Relaxed point defects in TeCa2CuSb (P63/mmc)

Each is one defect in a periodic cell, named by the atoms that it adds and removes. Nearby atoms may have rearranged, and its site needn't be the most stable one. Unless it was free, the lattice is the bulk crystal's, which may come from another functional.

One Cu vacancy (Ca28Cu13Sb14Te14), relaxed in r2SCAN+rVV10:
69
Lattice="-8.8734 -7.6846 0 11.0918 -3.8423 0 0 0 15.5486" pbc="T T T"
Te -4.439 -7.691 0.01
Te 0.007 -7.684 0.01
Te 4.43 -7.688 0.003
Te -2.223 -3.837 0.01
Te 2.219 -3.835 0.003
Te 6.662 -3.846 0.003
Ca 4.437 -5.123 1.833
Ca -2.209 -8.974 1.853
Ca 2.22 -9.013 1.863
Ca -4.449 -5.127 1.853
Ca 0.002 -5.111 1.853
Ca 8.914 -5.097 1.863
Ca 2.176 -1.259 1.863
Sb 0.018 -10.253 3.887
Cu -4.438 -7.677 3.887
Cu -0.006 -7.69 3.887
Cu 4.46 -7.695 3.887
Sb -6.67 -6.416 3.887
Sb -2.218 -6.404 3.887
Sb 2.231 -6.42 3.887
Sb 6.663 -6.384 3.887
Cu 2.198 -3.858 3.887
Cu -2.211 -3.845 3.887
Cu 6.652 -3.817 3.887
Sb 4.416 -2.565 3.887
Sb -0.003 -2.543 3.887
Ca -2.209 -8.974 5.921
Ca 2.22 -9.013 5.912
Ca -4.449 -5.127 5.921
Ca 0.002 -5.111 5.921
Ca 4.437 -5.123 5.941
Ca 8.914 -5.097 5.912
Ca 2.176 -1.259 5.912
Te -4.439 -7.691 7.765
Te 0.007 -7.684 7.765
Te 4.43 -7.688 7.772
Te -2.223 -3.837 7.765
Te 2.219 -3.835 7.772
Te 6.662 -3.846 7.772
Te 0 0 7.794
Ca -0.003 -10.24 9.609
Ca -6.649 -6.404 9.609
Ca -2.218 -6.404 9.597
Ca 2.217 -6.403 9.603
Ca 6.655 -6.405 9.603
Ca -0.004 -2.567 9.609
Ca 4.438 -2.561 9.603
Sb -2.219 -8.963 11.661
Sb 2.22 -8.965 11.661
Cu -4.437 -7.685 11.661
Cu 0 -7.685 11.661
Cu 4.438 -7.684 11.661
Sb -4.435 -5.124 11.661
Sb -0.002 -5.125 11.661
Sb 4.437 -5.123 11.661
Sb 8.872 -5.122 11.661
Cu -2.219 -3.842 11.661
Cu 2.218 -3.844 11.661
Cu 6.654 -3.841 11.661
Sb 2.219 -1.282 11.661
Cu 0 0 11.661
Ca -0.003 -10.24 13.714
Ca -6.649 -6.404 13.714
Ca -2.218 -6.404 13.726
Ca 2.217 -6.403 13.719
Ca 6.655 -6.405 13.719
Ca -0.004 -2.567 13.714
Ca 4.438 -2.561 13.719
Te 0 0 15.529
